Crystal record: K2ThIBr5 (Cm)

This crystal was modelled from K2ThI6 (P-31m; itself a constructed crystal) by replacing 83.3% of the I by Br in an ordered pattern.

How was it computed?
We optimised the atoms and lattice with plane-wave r2SCAN+D3(BJ) in our DFT code, keeping the symmetry. For comparison we relaxed it with the hybrid HSE06+D3(BJ) (our DFT code) and rVV10 (our DFT code).

Computing times, on virtual CPUs of a shared AMD EPYC server
Method | k-points | One run
r2SCAN+D3(BJ) (our DFT code) | 3×3×4 | 69 s on 1 CPU
rVV10 (our DFT code) | 3×3×4 | 46 s on 1 CPU
LAK (VASP) | 3×3×4 | not given
HSE06+D3(BJ) (our DFT code) | 2×2×3 | 82 s on 1 CPU
One run is the wall time to compute the 9-atom cell from scratch, at fixed geometry with those k-points, plus any analysis of its bands, orbitals and charges, which differs between methods. Semilocal runs correct the energies, forces and stresses of HSE06+D3(BJ) (our DFT code) for a coarse k-mesh, and a single run's time leaves them out.

Spin-orbit coupling is left out of the properties listed below, though the crystal holds I and Th. The formation energy's elemental references include the Br2 molecule and the I2 molecule. HSE06+D3(BJ) (our DFT code): In tests on layered crystals, this functional made a layer's own lattice about 1% too small, and put the layers about 3% too close. The HSE06+D3(BJ) k-mesh is coarse, which can put its gap about 0.05 eV off.

Where are the atoms?
The crystal is monoclinic (Cm). Its primitive cell in fractional coordinates:
a, b, c = 8.083, 8.083, 6.54 Å; α, β, γ = 87.93°, 87.93°, 119.08°
K 0.3318 0.666 0.9829
K 0.666 0.3318 0.9829
Br 0.2893 0.9922 0.2383
Br 0.7227 0.0109 0.7604
Br 0.9922 0.2893 0.2383
Br 0.0109 0.7227 0.7604
Br 0.2988 0.2988 0.7454
I 0.6836 0.6836 0.2866
Th 0.0047 0.0047 0.0049

What does the calculation predict?
Band gap (eV): r2SCAN+D3(BJ) gives 4.12, HSE06+D3(BJ) gives 5.02, rVV10 gives 3.50
Formation energy (eV/atom): r2SCAN+D3(BJ) gives −2.113, rVV10 gives −1.967
Volume per atom (Å³): r2SCAN+D3(BJ) gives 41.38, HSE06+D3(BJ) gives 39.01, rVV10 gives 40.35
Harmonic-mean electron mass (m_e): HSE06+D3(BJ) gives 1.426

In r2SCAN+D3(BJ) the gap is nearly direct; the valence edge is mainly I p and Br p; the conduction edge is mainly Th f.

What is known of its stability?
At 0 K, r2SCAN+D3(BJ) finds a vibration that is very soft or unstable.